Relaxed structures: Imma Zn2SnO4(100) [spinel (110)] on F-43m ErNiSb(110)

1 cell of Zn2SnO4(100) on 2 of ErNiSb(110), with [010] along [001]; the film is strained by +2.1% and +0.2% in the plane and −1.1% along its normal. The learned potential PET-MAD placed the film on the substrate, for up to three pairs of terminations. DFT then relaxed up to 6 Å on each side of the interface, with the rest of the substrate held and the rest of the film rigid, and the same atoms of each slab alone.

The interface (20 Er, 20 Ni, 64 O, 20 Sb, 16 Sn and 32 Zn atoms), relaxed in r2SCAN+rVV10:
172
Lattice="0 6.2516 0 -8.8411 0 0 0 0 60.48" pbc="T T F"
Sb -6.631 0.061 7.686
Sb -2.211 0.061 7.686
Er -6.634 3.178 7.742
Er -2.213 3.178 7.742
Ni -4.424 1.495 7.939
Ni -0.004 1.495 7.939
Er -4.42 0.001 10.013
Er 0 0.001 10.013
Sb -4.423 3.139 9.988
Sb -0.002 3.139 9.988
Ni -6.631 4.662 10.007
Ni -2.211 4.662 10.007
Sb -6.631 0 12.252
Sb -2.21 0 12.252
Ni -4.421 1.563 12.252
Ni 0 1.563 12.252
Er -6.631 3.126 12.252
Er -2.21 3.126 12.252
Er -4.421 0 14.462
Er 0 0 14.462
Sb -4.421 3.126 14.462
Sb 0 3.126 14.462
Ni -6.631 4.689 14.462
Ni -2.21 4.689 14.462
Sb -6.631 0 16.673
Sb -2.21 0 16.673
Ni -4.421 1.563 16.673
Ni 0 1.563 16.673
Er -6.631 3.126 16.673
Er -2.21 3.126 16.673
Er -4.421 0 18.883
Er 0 0 18.883
Sb -4.421 3.126 18.883
Sb 0 3.126 18.883
Ni -6.631 4.689 18.883
Ni -2.21 4.689 18.883
Sb -6.631 0 21.093
Sb -2.21 0 21.093
Ni -4.421 1.563 21.093
Ni 0 1.563 21.093
Er -6.631 3.126 21.093
Er -2.21 3.126 21.093
Sb -4.42 3.083 23.275
Sb -0.022 3.102 23.252
Ni -6.646 4.689 23.276
Ni -2.204 4.677 23.323
Er -4.434 6.211 23.349
Er -8.831 6.235 23.36
Er -2.168 2.997 25.441
Er -6.722 3.128 25.388
Ni -4.44 1.501 25.486
Ni -0.019 1.457 25.608
Sb -2.177 6.159 25.622
Sb -6.679 0.027 25.687
Sb -4.529 3.508 27.187
Sb -8.727 3.224 27.597
Ni -2.21 4.402 27.61
Ni -6.667 4.789 28.02
Er -4.464 0.399 28.055
Er -0.208 0.05 28.689
O -2.522 6.242 29.107
O -2.478 3.253 29.302
Zn -5.579 3.155 29.508
O -4.676 1.43 30.086
Zn -8.342 3.206 30.337
Zn -6.246 5.838 30.266
O -0.55 1.446 30.476
Sn -2.615 1.636 30.507
O -0.559 4.91 30.519
Sn -2.616 4.726 30.642
O -4.663 4.539 30.712
O -2.65 0.09 31.924
Zn -0.414 0.052 32
O -7.053 3.146 32.042
O -2.649 3.107 32.003
O -7.085 6.242 32.074
Zn -4.727 3.224 32.194
Sn -7.066 1.579 33.446
O -5.013 1.699 33.426
Zn -3.922 0.037 33.492
O -0.267 1.475 33.475
Zn -1.341 3.128 33.542
Sn -7.093 4.701 33.483
O -0.296 4.805 33.479
O -5.036 4.654 33.566
O -7.089 0.02 34.874
O -7.064 3.143 34.875
O -2.643 0.016 35.04
Zn -0.445 0.02 34.956
Zn -4.866 3.145 34.957
O -2.668 3.146 35.039
Zn -5.802 0.012 36.437
O -0.602 1.484 36.435
Sn -2.656 1.582 36.436
O -4.708 1.681 36.437
Zn -8.35 3.153 36.437
O -4.706 4.609 36.434
Sn -2.655 4.707 36.437
O -0.603 4.808 36.437
O -2.643 0.017 37.833
O -2.669 3.146 37.833
Zn -0.446 0.019 37.915
Zn -4.866 3.146 37.915
O -7.089 0.02 37.998
O -7.064 3.142 37.999
Zn -3.93 0.027 39.396
O -0.286 1.484 39.393
Sn -7.076 1.581 39.395
O -5.024 1.682 39.395
Zn -1.382 3.137 39.395
O -5.022 4.61 39.394
Sn -7.076 4.707 39.395
O -0.288 4.807 39.396
O -7.089 0.02 40.792
O -7.064 3.143 40.792
Zn -0.445 0.02 40.874
Zn -4.866 3.145 40.874
O -2.643 0.016 40.957
O -2.668 3.146 40.957
Zn -5.802 0.012 42.354
O -0.602 1.484 42.353
Sn -2.656 1.582 42.354
O -4.708 1.681 42.355
Zn -8.35 3.153 42.354
O -4.706 4.609 42.351
Sn -2.655 4.707 42.354
O -0.603 4.808 42.354
O -2.643 0.017 43.751
Zn -0.446 0.019 43.833
Zn -4.866 3.146 43.833
O -2.669 3.146 43.75
O -7.089 0.02 43.915
O -7.064 3.142 43.916
Zn -3.93 0.027 45.313
O -0.286 1.484 45.31
Sn -7.076 1.581 45.313
O -5.024 1.682 45.313
Zn -1.382 3.137 45.313
O -5.022 4.61 45.312
Sn -7.076 4.707 45.312
O -0.288 4.807 45.313
O -7.089 0.02 46.709
O -7.064 3.143 46.709
Zn -0.445 0.02 46.791
Zn -4.866 3.145 46.791
O -2.643 0.016 46.875
O -2.668 3.146 46.874
Zn -5.856 0.017 48.327
O -0.608 1.496 48.269
Sn -2.668 1.578 48.255
O -4.712 1.676 48.268
Zn -8.293 3.143 48.291
O -4.712 4.612 48.268
Sn -2.668 4.709 48.256
O -0.607 4.792 48.271
O -2.625 0.019 49.65
Zn -0.326 0.018 49.676
O -2.664 3.144 49.652
O -7.126 0.016 49.924
O -7.131 3.142 49.884
Zn -4.875 3.142 49.856
Zn -4.209 0.015 50.806
Zn -1.175 3.143 50.888
O -5.005 1.643 51.172
O -5.005 4.639 51.173
O -0.409 1.472 51.262
O -0.407 4.813 51.264
Sn -7.004 1.623 51.396
Sn -7.004 4.661 51.397
Zn -0.353 0.018 52.475
O -7.251 3.142 52.631
O -7.291 0.017 52.673

The strained slab of Imma Zn2SnO4(100) [spinel (110)] alone (64 O, 16 Sn and 32 Zn atoms), relaxed in r2SCAN+rVV10:
112
Lattice="0 6.2516 0 -8.8411 0 0 0 0 38.4" pbc="T T F"
O -2.923 3.077 7.406
O -2.877 6.203 7.443
Zn -4.843 3.078 7.584
Sn -2.645 1.473 8.681
Sn -2.644 4.681 8.681
O -4.871 1.626 8.813
O -4.87 4.529 8.814
O -0.648 1.453 8.901
O -0.648 4.702 8.903
Zn -5.625 6.203 9.208
Zn -8.691 3.077 9.304
O -2.756 3.077 10.159
O -2.774 6.203 10.19
Zn -0.504 6.204 10.217
O -7.099 3.079 10.432
Zn -4.797 3.078 10.397
O -7.133 6.204 10.426
O -0.341 1.424 11.801
Sn -7.14 1.517 11.822
O -5.084 1.599 11.803
Zn -1.496 3.078 11.753
Sn -7.141 4.639 11.822
O -5.084 4.558 11.803
O -0.341 4.733 11.803
Zn -3.925 6.204 11.789
O -7.118 3.077 13.2
O -7.143 6.206 13.2
Zn -4.92 3.079 13.282
Zn -0.499 6.206 13.282
O -2.722 3.08 13.365
O -2.697 6.202 13.365
O -0.656 1.418 14.761
Sn -2.71 1.516 14.762
O -4.763 1.615 14.763
Zn -8.404 3.087 14.762
O -4.76 4.543 14.759
Sn -2.709 4.641 14.762
O -0.657 4.741 14.762
Zn -5.856 6.197 14.762
Zn -4.92 3.08 16.241
O -2.723 3.08 16.159
O -2.697 6.203 16.159
Zn -0.5 6.205 16.241
O -7.118 3.076 16.324
O -7.143 6.205 16.323
O -0.34 1.418 17.718
Sn -7.13 1.515 17.721
O -5.078 1.616 17.721
Zn -1.436 3.071 17.721
O -5.077 4.544 17.72
Sn -7.13 4.641 17.721
O -0.342 4.741 17.721
Zn -3.984 6.213 17.721
O -7.118 3.077 19.118
O -7.143 6.206 19.117
Zn -4.92 3.079 19.2
Zn -0.499 6.206 19.199
O -2.722 3.08 19.282
O -2.697 6.202 19.283
O -0.656 1.418 20.679
Sn -2.71 1.516 20.679
O -4.763 1.615 20.68
Zn -8.404 3.087 20.68
O -4.76 4.543 20.677
Sn -2.709 4.641 20.68
O -0.657 4.741 20.68
Zn -5.856 6.197 20.68
O -2.723 3.08 22.076
O -2.697 6.203 22.076
O -7.118 3.076 22.242
Zn -4.92 3.08 22.158
O -7.143 6.205 22.241
Zn -0.5 6.205 22.158
O -0.34 1.418 23.636
Sn -7.13 1.515 23.638
O -5.078 1.616 23.638
Zn -1.436 3.071 23.638
O -5.077 4.544 23.637
Sn -7.13 4.641 23.638
O -0.342 4.741 23.639
Zn -3.984 6.213 23.639
O -7.118 3.077 25.035
O -7.143 6.206 25.035
Zn -4.92 3.079 25.117
Zn -0.499 6.206 25.117
O -2.722 3.08 25.2
O -2.697 6.202 25.2
O -0.662 1.43 26.594
Sn -2.722 1.512 26.581
O -4.766 1.61 26.594
Zn -8.347 3.077 26.617
O -4.766 4.546 26.594
Sn -2.722 4.643 26.581
O -0.661 4.726 26.597
Zn -5.91 6.202 26.653
O -2.718 3.078 27.977
O -2.679 6.204 27.976
Zn -0.38 6.204 28.002
O -7.185 3.076 28.21
Zn -4.929 3.076 28.181
O -7.18 6.202 28.25
Zn -4.263 6.201 29.131
Zn -1.229 3.077 29.214
O -5.059 1.577 29.497
O -5.059 4.573 29.499
O -0.463 1.406 29.588
O -0.461 4.747 29.589
Sn -7.058 1.557 29.721
Sn -7.058 4.595 29.722
Zn -0.407 6.204 30.8
O -7.305 3.076 30.956
O -7.345 6.202 30.998

The interface (20 Er, 20 Ni, 64 O, 20 Sb, 16 Sn and 32 Zn atoms), relaxed in r2SCAN+rVV10:
172
Lattice="0 6.2516 0 -8.8411 0 0 0 0 60.48" pbc="T T F"
Sb -6.631 0.061 7.071
Sb -2.211 0.061 7.071
Er -6.634 3.178 7.126
Er -2.213 3.178 7.126
Ni -4.424 1.495 7.323
Ni -0.004 1.495 7.323
Er -4.42 0.001 9.397
Er 0 0.001 9.397
Sb -4.423 3.139 9.373
Sb -0.002 3.139 9.373
Ni -6.631 4.662 9.392
Ni -2.211 4.662 9.392
Sb -6.631 0 11.636
Sb -2.21 0 11.636
Ni -4.421 1.563 11.636
Ni 0 1.563 11.636
Er -6.631 3.126 11.636
Er -2.21 3.126 11.636
Er -4.421 0 13.847
Er 0 0 13.847
Sb -4.421 3.126 13.847
Sb 0 3.126 13.847
Ni -6.631 4.689 13.847
Ni -2.21 4.689 13.847
Sb -6.631 0 16.057
Sb -2.21 0 16.057
Ni -4.421 1.563 16.057
Ni 0 1.563 16.057
Er -6.631 3.126 16.057
Er -2.21 3.126 16.057
Er -4.421 0 18.267
Er 0 0 18.267
Sb -4.421 3.126 18.267
Sb 0 3.126 18.267
Ni -6.631 4.689 18.267
Ni -2.21 4.689 18.267
Sb -6.631 0 20.478
Sb -2.21 0 20.478
Ni -4.421 1.563 20.478
Ni 0 1.563 20.478
Er -6.631 3.126 20.478
Er -2.21 3.126 20.478
Sb -4.416 3.112 22.68
Sb -0.003 3.117 22.67
Ni -6.629 4.679 22.673
Ni -2.216 4.689 22.678
Er -4.421 6.238 22.701
Er -0.004 6.237 22.719
Sb -2.254 0.001 24.933
Ni -4.415 1.536 24.905
Ni 0.001 1.528 24.871
Er -6.642 3.068 24.872
Er -2.189 3.097 24.886
Sb -6.602 6.238 24.941
Ni -6.614 4.529 26.927
Sb -4.392 3.194 27.004
Ni -2.221 4.702 27.007
Sb -0.037 3.197 27.128
Er -8.836 0.05 27.239
Er -4.489 6.228 27.528
Zn -7.449 4.526 29.311
O -8.685 6.021 29.283
O -4.272 5.563 29.419
Sn -2.126 5.647 29.429
O -2.022 0.919 30.695
O -2.126 4.159 30.717
O -6.476 4.164 30.848
O -6.75 1.029 30.912
Zn -0.07 1.008 30.965
Zn -4.107 4.21 30.957
Zn -3.332 1.038 32.163
O -8.624 2.532 32.241
Sn -6.555 2.572 32.213
O -4.492 2.681 32.162
Zn -0.914 4.149 32.258
O -4.501 5.656 32.321
O -8.598 5.758 32.325
Sn -6.543 5.752 32.261
O -6.528 4.134 33.619
O -6.568 1.055 33.677
Zn -8.737 1.028 33.768
O -2.113 1.033 33.818
Zn -4.391 4.15 33.774
O -2.178 4.149 33.83
Zn -5.285 1.035 35.21
O -0.085 2.491 35.21
Sn -2.137 2.591 35.21
O -4.188 2.689 35.207
Zn -7.832 4.146 35.21
O -4.191 5.617 35.21
Sn -2.138 5.716 35.209
O -0.084 5.814 35.209
O -2.125 1.029 36.607
O -2.151 4.152 36.606
Zn -8.769 1.028 36.688
Zn -4.348 4.152 36.688
O -6.571 1.027 36.771
O -6.546 4.156 36.772
Zn -3.412 1.02 38.169
O -8.611 2.491 38.169
Sn -6.558 2.591 38.168
O -4.505 2.688 38.167
Zn -0.864 4.161 38.168
O -4.506 5.617 38.169
Sn -6.558 5.717 38.168
O -8.609 5.815 38.166
Zn -8.768 1.027 39.647
O -6.571 1.026 39.565
O -6.546 4.155 39.565
Zn -4.348 4.153 39.647
O -2.125 1.03 39.73
O -2.15 4.152 39.73
Zn -5.285 1.035 41.127
O -0.085 2.491 41.127
Sn -2.137 2.591 41.127
O -4.188 2.689 41.124
Zn -7.832 4.146 41.128
O -4.191 5.617 41.128
Sn -2.138 5.716 41.127
O -0.084 5.814 41.126
O -2.125 1.029 42.524
O -2.151 4.152 42.523
Zn -8.769 1.028 42.606
Zn -4.348 4.152 42.606
O -6.571 1.027 42.688
O -6.546 4.156 42.689
Zn -3.412 1.02 44.086
O -8.611 2.491 44.086
Sn -6.558 2.591 44.086
O -4.505 2.688 44.085
Zn -0.864 4.161 44.086
O -4.506 5.617 44.086
Sn -6.558 5.717 44.086
O -8.609 5.815 44.083
O -6.571 1.026 45.482
O -6.546 4.155 45.483
Zn -8.768 1.027 45.564
O -2.125 1.03 45.648
Zn -4.348 4.153 45.565
O -2.15 4.152 45.647
Zn -5.285 1.035 47.045
O -0.085 2.491 47.045
Sn -2.137 2.591 47.045
O -4.188 2.689 47.042
Zn -7.832 4.146 47.045
O -4.191 5.617 47.045
Sn -2.138 5.716 47.044
O -0.084 5.814 47.044
O -2.086 1.022 48.405
O -2.157 4.159 48.435
Zn -8.75 1.013 48.526
Zn -4.396 4.151 48.481
O -6.597 0.999 48.648
O -6.578 4.192 48.601
Zn -3.401 1.021 49.906
O -4.53 2.633 49.949
O -8.639 2.481 50.02
Sn -6.611 2.626 49.968
O -4.5 5.645 49.96
Zn -0.909 4.151 50.074
Sn -6.54 5.7 50.101
O -8.588 5.798 50.154
Zn -4.119 4.189 51.275
O -2.271 0.925 51.426
O -6.253 4.104 51.377
Zn -0.201 0.945 51.474
O -6.576 1.075 51.454
O -2.207 4.071 51.524
Zn -5.337 1.862 52.521
Sn -2.151 2.452 52.679
O -0.356 1.923 53.15
O -4.026 2.82 53.265

The strained slab of Imma Zn2SnO4(100) [spinel (110)] alone (64 O, 16 Sn and 32 Zn atoms), relaxed in r2SCAN+rVV10:
112
Lattice="0 6.2516 0 -8.8411 0 0 0 0 38.4" pbc="T T F"
O -0.286 5.824 7.048
O -3.933 4.939 7.188
Sn -2.148 5.484 7.656
Zn -7.821 4.899 7.834
O -2.092 0.848 8.808
Zn -4.072 3.957 8.864
O -2.008 3.966 8.912
O -6.575 4.106 8.886
O -6.881 0.888 8.958
Zn -0.187 0.979 9.073
Sn -6.595 2.483 10.234
O -4.549 2.573 10.178
Zn -3.379 0.927 10.269
O -4.497 5.513 10.312
O -8.631 2.424 10.384
Zn -0.891 4.053 10.44
O -8.599 5.666 10.382
Sn -6.521 5.658 10.363
O -6.552 0.972 11.73
O -6.537 4.03 11.686
Zn -4.389 4.051 11.808
Zn -8.729 0.931 11.86
O -2.136 0.941 11.901
O -2.208 4.058 11.932
Zn -5.304 0.944 13.291
O -0.104 2.4 13.291
Sn -2.156 2.5 13.291
O -4.207 2.598 13.288
Zn -7.852 4.055 13.291
O -4.21 5.526 13.291
Sn -2.157 5.626 13.29
O -0.103 5.723 13.29
O -2.144 0.938 14.687
O -2.17 4.061 14.687
Zn -8.788 0.937 14.769
Zn -4.367 4.062 14.769
O -6.59 0.936 14.852
O -6.565 4.065 14.853
Zn -3.431 0.929 16.25
O -8.63 2.401 16.25
Sn -6.577 2.5 16.249
O -4.524 2.598 16.248
Zn -0.883 4.07 16.249
O -4.525 5.526 16.249
Sn -6.577 5.626 16.249
O -8.628 5.724 16.247
O -6.59 0.935 17.646
O -6.565 4.064 17.646
Zn -8.788 0.936 17.728
Zn -4.367 4.062 17.728
O -2.144 0.939 17.811
O -2.169 4.062 17.811
Zn -5.304 0.944 19.208
O -0.104 2.4 19.208
Sn -2.156 2.5 19.208
O -4.207 2.598 19.205
Zn -7.852 4.055 19.208
O -4.21 5.526 19.209
Sn -2.157 5.626 19.208
O -0.103 5.723 19.207
O -2.144 0.938 20.605
O -2.17 4.061 20.604
Zn -8.788 0.937 20.687
Zn -4.367 4.062 20.687
O -6.59 0.936 20.769
O -6.565 4.065 20.77
Zn -3.431 0.929 22.167
O -8.63 2.401 22.167
Sn -6.577 2.5 22.166
O -4.524 2.598 22.166
Zn -0.883 4.07 22.167
O -4.525 5.526 22.167
Sn -6.577 5.626 22.167
O -8.628 5.724 22.164
Zn -8.788 0.936 23.645
O -6.59 0.935 23.563
O -6.565 4.064 23.564
Zn -4.367 4.062 23.645
O -2.144 0.939 23.729
O -2.169 4.062 23.728
Zn -5.304 0.944 25.125
O -0.104 2.4 25.125
Sn -2.156 2.5 25.125
O -4.207 2.598 25.123
Zn -7.852 4.055 25.126
O -4.21 5.526 25.126
Sn -2.157 5.626 25.125
O -0.103 5.723 25.124
O -2.105 0.932 26.486
O -2.176 4.068 26.516
Zn -8.769 0.922 26.607
Zn -4.415 4.06 26.562
O -6.616 0.908 26.729
O -6.597 4.101 26.682
Zn -3.42 0.93 27.986
Sn -6.63 2.535 28.049
O -4.55 2.542 28.03
O -4.519 5.554 28.041
O -8.658 2.39 28.101
Zn -0.928 4.06 28.155
Sn -6.559 5.609 28.182
O -8.607 5.707 28.235
Zn -4.138 4.098 29.356
O -2.29 0.835 29.506
O -6.595 0.984 29.535
O -6.272 4.013 29.458
Zn -0.221 0.854 29.555
O -2.226 3.98 29.605
Zn -5.356 1.771 30.602
Sn -2.17 2.361 30.759
O -0.375 1.832 31.231
O -4.045 2.729 31.346
